Relaxed structures from a DFT study of MoO2(NH3)Cl2 adsorbed on Mo/N-terminated β-Mo2N(001)

They can include metastable forms and reference structures, such as a clean host or a free molecule. Learned potentials proposed many of the starting structures, and made any amorphous part.

A slab (Cl2H3Mo73N37O2), relaxed in rev-vdW-DF2 with the first 72 atoms held:
117
Lattice="12.0037 0 0 -3.0009 9.0027 0 0 0 27.5" pbc="T T F"
Mo 1.511 1.5 6
Mo 7.512 1.5 6
Mo -1.49 4.501 6
Mo 4.511 4.501 6
Mo 1.51 7.502 6
Mo 7.512 7.502 6
N 0.01 0 6.094
N 6.012 0 6.094
N 3.011 3.001 6.094
N 9.013 3.001 6.094
N 0.01 6.002 6.094
N 6.012 6.002 6.094
Mo 4.511 1.5 6.189
Mo 10.513 1.5 6.189
Mo 1.511 4.501 6.189
Mo 7.512 4.501 6.189
Mo -1.49 7.502 6.189
Mo 4.511 7.502 6.189
Mo 3.011 0 7.997
Mo 9.013 0 7.997
Mo 0.01 3.001 7.997
Mo 6.012 3.001 7.997
Mo 3.011 6.002 7.997
Mo 9.013 6.002 7.997
N 1.511 1.5 8.091
N 7.512 1.5 8.091
N -1.49 4.501 8.091
N 4.511 4.501 8.091
N 1.51 7.502 8.091
N 7.512 7.502 8.091
Mo 0.01 0 8.185
Mo 6.012 0 8.185
Mo 3.011 3.001 8.185
Mo 9.013 3.001 8.185
Mo 0.01 6.002 8.185
Mo 6.012 6.002 8.185
Mo 4.511 1.5 9.993
Mo 10.513 1.5 9.993
Mo 1.511 4.501 9.993
Mo 7.512 4.501 9.993
Mo -1.49 7.502 9.993
Mo 4.511 7.502 9.993
N 3.011 0 10.088
N 9.013 0 10.088
N 0.01 3.001 10.088
N 6.012 3.001 10.088
N 3.011 6.002 10.088
N 9.013 6.002 10.088
Mo 1.511 1.5 10.182
Mo 7.512 1.5 10.182
Mo -1.49 4.501 10.182
Mo 4.511 4.501 10.182
Mo 1.51 7.502 10.182
Mo 7.512 7.502 10.182
Mo 0.01 0 11.99
Mo 6.012 0 11.99
Mo 3.011 3.001 11.99
Mo 9.013 3.001 11.99
Mo 0.01 6.002 11.99
Mo 6.012 6.002 11.99
N 4.511 1.5 12.084
N 10.513 1.5 12.084
N 1.511 4.501 12.084
N 7.512 4.501 12.084
N -1.49 7.502 12.084
N 4.511 7.502 12.084
Mo 3.011 0 12.178
Mo 9.013 0 12.178
Mo 0.01 3.001 12.178
Mo 6.012 3.001 12.178
Mo 3.011 6.002 12.178
Mo 9.013 6.002 12.178
N 3.001 3.007 14.043
N -0.006 6.014 14.045
N 3.011 9 14.03
N 0.005 0.001 14.051
Mo 1.513 1.522 14.118
Mo 7.492 1.49 14.133
N 9.014 3.001 14.051
N 6.021 5.987 14.053
Mo 1.527 7.513 14.12
Mo -1.499 4.505 14.158
Mo 4.506 4.471 14.152
Mo 7.518 7.499 14.158
Mo 4.519 1.495 14.256
Mo 10.518 1.51 14.26
Mo 1.508 4.524 14.252
Mo 7.539 4.523 14.254
Mo -1.526 7.479 14.252
Mo 4.505 7.486 14.257
Mo 9.026 0.007 15.965
Mo 0 3 15.969
Mo 9.049 3.018 16.045
Mo 0.001 5.968 16.034
Mo 3.011 6.004 15.962
Mo 6.012 6.048 16.04
Mo 9.013 6.008 15.967
Mo 8.964 8.991 16.045
Mo 3.029 0.045 16.086
Mo 3.073 2.974 16.121
Mo 5.999 2.978 16.087
Mo 5.953 0.062 16.173
N 1.44 1.52 16.218
N 7.579 1.488 16.232
N 1.513 7.439 16.24
N 4.523 4.557 16.254
N -1.501 4.518 16.356
N 7.517 7.492 16.361
O 3.077 0.117 18.078
O 5.915 0.114 18.143
Mo 4.479 1.33 18.059
Cl 6.177 3.154 18.546
Cl 2.828 3.182 18.578
N 4.494 0.978 20.317
H 3.677 0.403 20.539
H 5.342 0.437 20.508
H 4.486 1.815 20.903

A slab (Cl2H3Mo73N37O2), relaxed in rev-vdW-DF2 with the first 72 atoms held:
117
Lattice="12.0037 0 0 -3.0009 9.0027 0 0 0 27.5" pbc="T T F"
Mo 1.511 1.5 6
Mo 7.512 1.5 6
Mo -1.49 4.501 6
Mo 4.511 4.501 6
Mo 1.51 7.502 6
Mo 7.512 7.502 6
N 0.01 0 6.094
N 6.012 0 6.094
N 3.011 3.001 6.094
N 9.013 3.001 6.094
N 0.01 6.002 6.094
N 6.012 6.002 6.094
Mo 4.511 1.5 6.189
Mo 10.513 1.5 6.189
Mo 1.511 4.501 6.189
Mo 7.512 4.501 6.189
Mo -1.49 7.502 6.189
Mo 4.511 7.502 6.189
Mo 3.011 0 7.997
Mo 9.013 0 7.997
Mo 0.01 3.001 7.997
Mo 6.012 3.001 7.997
Mo 3.011 6.002 7.997
Mo 9.013 6.002 7.997
N 1.511 1.5 8.091
N 7.512 1.5 8.091
N -1.49 4.501 8.091
N 4.511 4.501 8.091
N 1.51 7.502 8.091
N 7.512 7.502 8.091
Mo 0.01 0 8.185
Mo 6.012 0 8.185
Mo 3.011 3.001 8.185
Mo 9.013 3.001 8.185
Mo 0.01 6.002 8.185
Mo 6.012 6.002 8.185
Mo 4.511 1.5 9.993
Mo 10.513 1.5 9.993
Mo 1.511 4.501 9.993
Mo 7.512 4.501 9.993
Mo -1.49 7.502 9.993
Mo 4.511 7.502 9.993
N 3.011 0 10.088
N 9.013 0 10.088
N 0.01 3.001 10.088
N 6.012 3.001 10.088
N 3.011 6.002 10.088
N 9.013 6.002 10.088
Mo 1.511 1.5 10.182
Mo 7.512 1.5 10.182
Mo -1.49 4.501 10.182
Mo 4.511 4.501 10.182
Mo 1.51 7.502 10.182
Mo 7.512 7.502 10.182
Mo 0.01 0 11.99
Mo 6.012 0 11.99
Mo 3.011 3.001 11.99
Mo 9.013 3.001 11.99
Mo 0.01 6.002 11.99
Mo 6.012 6.002 11.99
N 4.511 1.5 12.084
N 10.513 1.5 12.084
N 1.511 4.501 12.084
N 7.512 4.501 12.084
N -1.49 7.502 12.084
N 4.511 7.502 12.084
Mo 3.011 0 12.178
Mo 9.013 0 12.178
Mo 0.01 3.001 12.178
Mo 6.012 3.001 12.178
Mo 3.011 6.002 12.178
Mo 9.013 6.002 12.178
N 9.018 2.996 14.028
N 6.006 6.007 14.028
N 5.998 0.015 14.053
Mo 7.525 1.516 14.124
N 3.011 3.002 14.056
Mo 4.522 4.516 14.122
Mo 10.502 4.487 14.122
N 0.01 6.001 14.056
Mo 7.499 7.487 14.123
N -2.978 8.988 14.053
Mo 1.524 1.492 14.161
Mo 1.496 7.511 14.161
Mo 4.48 1.479 14.259
Mo 10.508 1.468 14.252
Mo 1.51 4.501 14.267
Mo 7.513 4.501 14.252
Mo -1.459 7.523 14.259
Mo 4.516 7.535 14.252
Mo 0.025 0.034 16.041
Mo 3.011 0 15.975
Mo 9.013 0 15.96
Mo 0.025 3.006 15.965
Mo 2.968 2.986 16.05
Mo 0.054 6.016 16.05
Mo 2.996 5.997 15.965
Mo 2.996 8.968 16.041
Mo 8.965 3.035 16.09
Mo 6.06 5.966 16.089
N 7.51 1.442 16.24
Mo 6.043 3.041 16.164
N -1.42 4.482 16.228
N 4.44 4.521 16.229
Mo 8.982 5.962 16.164
N 7.514 7.561 16.239
N 1.52 1.487 16.363
N 1.501 7.516 16.363
Mo 7.509 4.503 18.015
O 6.154 3.151 18.141
O 8.874 5.846 18.142
Cl 9.242 2.767 18.516
Cl 5.785 6.241 18.517
N 7.53 4.486 20.287
H 7.563 3.523 20.629
H 8.366 4.984 20.603
H 6.701 4.947 20.67
